Relaxed structures: SrMgAu5

In SrMgAu5, one Mg atom in 4 was replaced by Cd or Pb. All runs used one cell of 28 atoms, in which the atoms and the lattice relaxed.

SrMgAu5 (I-4m2), relaxed in PBEsol:
{"group": "I-4m2", "cell": {"a": 7.148, "c": 5.374}, "sites": [["Au", "2d", 0, 0.5, 0.75], ["Au", "8g", 0.196, 0.196, 0.5], ["Mg", "2c", 0, 0.5, 0.25], ["Sr", "2a", 0, 0, 0]]}

SrMgAu5 (I-4m2), relaxed in r2SCAN+rVV10:
{"group": "I-4m2", "cell": {"a": 7.177, "c": 5.385}, "sites": [["Au", "2d", 0, 0.5, 0.75], ["Au", "8g", 0.1963, 0.1963, 0.5], ["Mg", "2c", 0, 0.5, 0.25], ["Sr", "2a", 0, 0, 0]]}

SrMgAu5 (I-4m2), relaxed in HSE06:
{"group": "I-4m2", "cell": {"a": 7.246, "c": 5.438}, "sites": [["Au", "2d", 0, 0.5, 0.75], ["Au", "8g", 0.1961, 0.1961, 0.5], ["Mg", "2c", 0, 0.5, 0.25], ["Sr", "2a", 0, 0, 0]]}

Cd substituting for Mg in SrMgAu5 (I-4m2), 1 in 4, relaxed in r2SCAN:
{"group": "I-42m", "cell": {"a": 10.223, "c": 10.873}, "sites": [["Au", "4c", 0, 0.5, 0], ["Au", "4e", 0, 0, 0.2449], ["Au", "16j", 0.0532, 0.2497, 0.1243], ["Au", "16j", 0.0553, 0.2524, 0.6283], ["Cd", "2b", 0, 0, 0.5], ["Mg", "2a", 0, 0, 0], ["Mg", "4d", 0, 0.5, 0.25], ["Sr", "8i", 0.2487, 0.2487, 0.3763]]}

Cd substituting for Mg in SrMgAu5 (I-4m2), 1 in 4, relaxed in PBEsol:
{"group": "I-42m", "cell": {"a": 10.113, "c": 10.786}, "sites": [["Au", "4c", 0, 0.5, 0], ["Au", "4e", 0, 0, 0.2456], ["Au", "16j", 0.0534, 0.2498, 0.1246], ["Au", "16j", 0.0551, 0.2519, 0.6273], ["Cd", "2b", 0, 0, 0.5], ["Mg", "2a", 0, 0, 0], ["Mg", "4d", 0, 0.5, 0.25], ["Sr", "8i", 0.2487, 0.2487, 0.376]]}

Cd substituting for Mg in SrMgAu5 (I-4m2), 1 in 4, relaxed in HSE06:
{"group": "I-42m", "cell": {"a": 10.253, "c": 10.922}, "sites": [["Au", "4c", 0, 0.5, 0], ["Au", "4e", 0, 0, 0.245], ["Au", "16j", 0.0533, 0.2499, 0.1245], ["Au", "16j", 0.0552, 0.2523, 0.6279], ["Cd", "2b", 0, 0, 0.5], ["Mg", "2a", 0, 0, 0], ["Mg", "4d", 0, 0.5, 0.25], ["Sr", "8i", 0.2487, 0.2487, 0.3762]]}

Pb substituting for Mg in SrMgAu5 (I-4m2), 1 in 4, relaxed in r2SCAN:
{"group": "I-42m", "cell": {"a": 10.27, "c": 10.934}, "sites": [["Au", "4c", 0, 0.5, 0], ["Au", "4e", 0, 0, 0.2376], ["Au", "16j", 0.0529, 0.2492, 0.1238], ["Au", "16j", 0.0575, 0.2566, 0.6314], ["Mg", "2a", 0, 0, 0], ["Mg", "4d", 0, 0.5, 0.25], ["Pb", "2b", 0, 0, 0.5], ["Sr", "8i", 0.2482, 0.2482, 0.3769]]}

Pb substituting for Mg in SrMgAu5 (I-4m2), 1 in 4, relaxed in PBEsol:
{"group": "I-42m", "cell": {"a": 10.162, "c": 10.84}, "sites": [["Au", "4c", 0, 0.5, 0], ["Au", "4e", 0, 0, 0.239], ["Au", "16j", 0.0531, 0.2493, 0.1243], ["Au", "16j", 0.0571, 0.2558, 0.6299], ["Mg", "2a", 0, 0, 0], ["Mg", "4d", 0, 0.5, 0.25], ["Pb", "2b", 0, 0, 0.5], ["Sr", "8i", 0.2487, 0.2487, 0.3764]]}

Pb substituting for Mg in SrMgAu5 (I-4m2), 1 in 4, relaxed in r2SCAN+rVV10:
{"group": "I-42m", "cell": {"a": 10.203, "c": 10.865}, "sites": [["Au", "4c", 0, 0.5, 0], ["Au", "4e", 0, 0, 0.2381], ["Au", "16j", 0.0529, 0.2493, 0.124], ["Au", "16j", 0.057, 0.2562, 0.6307], ["Mg", "2a", 0, 0, 0], ["Mg", "4d", 0, 0.5, 0.25], ["Pb", "2b", 0, 0, 0.5], ["Sr", "8i", 0.2484, 0.2484, 0.3768]]}

Pb substituting for Mg in SrMgAu5 (I-4m2), 1 in 4, relaxed in HSE06:
{"group": "I-42m", "cell": {"a": 10.297, "c": 10.965}, "sites": [["Au", "4c", 0, 0.5, 0], ["Au", "4e", 0, 0, 0.2387], ["Au", "16j", 0.0536, 0.2494, 0.1243], ["Au", "16j", 0.057, 0.2559, 0.63], ["Mg", "2a", 0, 0, 0], ["Mg", "4d", 0, 0.5, 0.25], ["Pb", "2b", 0, 0, 0.5], ["Sr", "8i", 0.2487, 0.2487, 0.3766]]}
